Relaxed crystal structures

Cs2KTiF6 (I4/mmm), relaxed in r2SCAN:
{"group": "I4/mmm", "cell": {"a": 6.469, "c": 8.998}, "sites": [["Cs", "4d", 0, 0.5, 0.25], ["K", "2b", 0, 0, 0.5], ["Ti", "2a", 0, 0, 0], ["F", "4e", 0, 0, 0.2144], ["F", "8h", 0.2194, 0.2194, 0]]}

Cs2KTiF6 (I4/mmm), relaxed in HSE06:
{"group": "I4/mmm", "cell": {"a": 6.528, "c": 9.086}, "sites": [["Cs", "4d", 0, 0.5, 0.25], ["K", "2b", 0, 0, 0.5], ["Ti", "2a", 0, 0, 0], ["F", "4e", 0, 0, 0.2128], ["F", "8h", 0.2176, 0.2176, 0]]}

CsKSr2F6 (Pmc21), relaxed in r2SCAN:
{"group": "Pmc2_1", "cell": {"a": 9.302, "b": 6.533, "c": 6.647}, "sites": [["K", "2a", 0, 0.7468, 0.055], ["Cs", "2b", 0.5, 0.7624, 0.9737], ["Sr", "4c", 0.2408, 0.7497, 0.5086], ["F", "2a", 0, 0.8581, 0.4541], ["F", "2b", 0.5, 0.6938, 0.5138], ["F", "4c", 0.1901, 0.4552, 0.3018], ["F", "4c", 0.2786, 0.0448, 0.7144]]}

Cs2KAlF6 (R-3m), relaxed in r2SCAN:
{"group": "R-3m", "cell": {"a": 6.319, "c": 32.278}, "sites": [["Cs", "6c", 0, 0, 0.1301], ["Cs", "6c", 0, 0, 0.2842], ["K", "6c", 0, 0, 0.4026], ["Al", "3a", 0, 0, 0], ["Al", "3b", 0, 0, 0.5], ["F", "18h", 0.1364, -0.1364, 0.4673], ["F", "18h", 0.1977, -0.1977, 0.6343]]}

Rb2KUF6 (P21/c), relaxed in r2SCAN:
{"group": "P2_1/n", "cell": {"a": 6.608, "b": 6.825, "c": 9.353, "beta": 91.25}, "sites": [["Rb", "4e", 0.5189, -0.0526, 0.2454], ["K", "2d", 0, 0, 0.5], ["U", "2a", 0, 0, 0], ["F", "4e", 0.1109, 0.0509, 0.2343], ["F", "4e", 0.7189, 0.1898, 0.05], ["F", "4e", 0.1865, 0.2734, -0.0668]]}

RbKBa2F6 (P21/m), relaxed in r2SCAN:
{"group": "P2_1/m", "cell": {"a": 7.519, "b": 4.286, "c": 12.639, "beta": 89.74}, "sites": [["Ba", "2e", 0.2464, 0.25, 0.0082], ["Ba", "2e", 0.5911, 0.25, 0.2758], ["K", "2e", 0.0714, 0.75, 0.2694], ["Rb", "2e", 0.2372, 0.25, 0.478], ["F", "2e", 0.583, 0.25, 0.0708], ["F", "2e", 0.0802, 0.75, 0.0685], ["F", "2e", 0.2579, 0.25, 0.2294], ["F", "2e", 0.745, 0.75, 0.2073], ["F", "2e", 0.8863, 0.25, 0.3957], ["F", "2e", 0.459, 0.75, 0.3893]]}

CsKBa2F6 (P21/m), relaxed in r2SCAN:
{"group": "P2_1/m", "cell": {"a": 7.557, "b": 4.29, "c": 13.224, "beta": 89.8}, "sites": [["Ba", "2e", 0.2464, 0.25, 0.0078], ["Ba", "2e", 0.5908, 0.25, 0.2633], ["K", "2e", 0.0706, 0.75, 0.2569], ["Cs", "2e", 0.2382, 0.25, 0.4779], ["F", "2e", 0.5829, 0.25, 0.0676], ["F", "2e", 0.08, 0.75, 0.0649], ["F", "2e", 0.2587, 0.25, 0.2183], ["F", "2e", 0.7449, 0.75, 0.1977], ["F", "2e", 0.8812, 0.25, 0.381], ["F", "2e", 0.4652, 0.75, 0.3749]]}

CsKBa2F6 (P21/m), relaxed in r2SCAN:
{"group": "P2_1/m", "cell": {"a": 6.804, "b": 3.876, "c": 15.333, "beta": 87.9}, "sites": [["Ba", "2e", 0.1802, 0.25, 0.2124], ["Ba", "2e", 0.6724, 0.25, 0.3234], ["K", "2e", 0.785, 0.25, 0.5471], ["Cs", "2e", 0.2653, 0.25, 0.9416], ["F", "2e", 0.0317, 0.25, 0.3772], ["F", "2e", 0.5445, 0.25, 0.1637], ["F", "2e", 0.8262, 0.25, 0.9093], ["F", "2e", 0.346, 0.25, 0.5599], ["F", "2e", 0.6206, 0.25, 0.7039], ["F", "2e", 0.1108, 0.25, 0.7615]]}

Cs2KAlF6 (P1), relaxed in r2SCAN:
{"group": "P1", "cell": {"a": 6.264, "b": 6.327, "c": 9.179, "alpha": 89.01, "beta": 91, "gamma": 89.65}, "sites": [["Al", "1a", 0, 0, 0], ["Al", "1a", 0.4928, 0.5107, 0.4855], ["K", "1a", 0.4999, 0.4986, -0.0041], ["K", "1a", 0.4716, -0.026, 0.2354], ["Cs", "1a", -0.0105, 0.0104, 0.4957], ["Cs", "1a", -0.0002, 0.4972, 0.2297], ["Cs", "1a", 0.4939, 0.008, 0.7555], ["Cs", "1a", -0.006, 0.5066, 0.7583], ["F", "1a", 0.208, 0.2041, 0.9998], ["F", "1a", 0.211, 0.7967, 0.9965], ["F", "1a", 0.7904, 0.2023, 0.0033], ["F", "1a", 0.7932, 0.7959, 0], ["F", "1a", 0.0148, -0.009, 0.1953], ["F", "1a", 0.9928, 0.0078, 0.8037], ["F", "1a", 0.6044, 0.7746, 0.4908], ["F", "1a", 0.3807, 0.2485, 0.4685], ["F", "1a", 0.2294, 0.6253, 0.4907], ["F", "1a", 0.7565, 0.3979, 0.4901], ["F", "1a", 0.4921, 0.4936, 0.6898], ["F", "1a", 0.4936, 0.5356, 0.2829]]}

Cs2KAlF6 (P-1), relaxed in r2SCAN:
{"group": "P-1", "cell": {"a": 6.408, "b": 6.354, "c": 11.187, "alpha": 90.88, "beta": 110.26, "gamma": 60.21}, "sites": [["Cs", "2i", 0.2502, 0.8722, 0.3986], ["Cs", "2i", 0.5885, 0.6984, 0.822], ["K", "2i", 0.7431, 0.6197, 0.1809], ["Al", "1a", 0, 0, 0], ["Al", "1g", 0, 0.5, 0.5], ["F", "2i", 0.2754, 0.9185, 0.1495], ["F", "2i", 0.0876, 0.183, 0.9254], ["F", "2i", 0.2077, 0.7279, 0.9475], ["F", "2i", 0.8143, 0.597, 0.604], ["F", "2i", 0.2096, 0.1929, 0.6023], ["F", "2i", 0.2174, 0.594, 0.6046]]}

KNaBa2F6 (P21/m), relaxed in r2SCAN:
{"group": "P2_1/m", "cell": {"a": 7.103, "b": 4.279, "c": 12.778, "beta": 94.52}, "sites": [["Ba", "2e", 0.2454, 0.25, -0.0069], ["Ba", "2e", 0.6102, 0.25, 0.2852], ["Na", "2e", 0.1305, 0.75, 0.2419], ["K", "2e", 0.225, 0.25, 0.4637], ["F", "2e", 0.587, 0.25, 0.0799], ["F", "2e", 0.1099, 0.75, 0.0684], ["F", "2e", 0.2397, 0.25, 0.2316], ["F", "2e", 0.7996, 0.75, 0.2185], ["F", "2e", 0.8596, 0.25, 0.4349], ["F", "2e", 0.4558, 0.75, 0.3732]]}

RbKBa2F6 (P21/m), relaxed in r2SCAN:
{"group": "P2_1/m", "cell": {"a": 7.745, "b": 4.429, "c": 11.33, "beta": 90}, "sites": [["Ba", "2e", 0.2492, 0.25, 0.0025], ["Ba", "2e", 0.5834, 0.25, 0.308], ["Rb", "2e", 0.0756, 0.75, 0.2937], ["K", "2e", 0.2248, 0.25, 0.4862], ["F", "2e", 0.5812, 0.25, 0.0785], ["F", "2e", 0.0852, 0.75, 0.0604], ["F", "2e", 0.2652, 0.25, 0.2439], ["F", "2e", 0.7321, 0.75, 0.2397], ["F", "2e", 0.8946, 0.25, 0.4193], ["F", "2e", 0.44, 0.75, 0.4229]]}

Cs2KZrF6 (I4/mmm), relaxed in r2SCAN:
{"group": "I4/mmm", "cell": {"a": 6.657, "c": 9.192}, "sites": [["Cs", "4d", 0, 0.5, 0.25], ["K", "2b", 0, 0, 0.5], ["Zr", "2a", 0, 0, 0], ["F", "4e", 0, 0, 0.2235], ["F", "8h", 0.2293, 0.2293, 0]]}
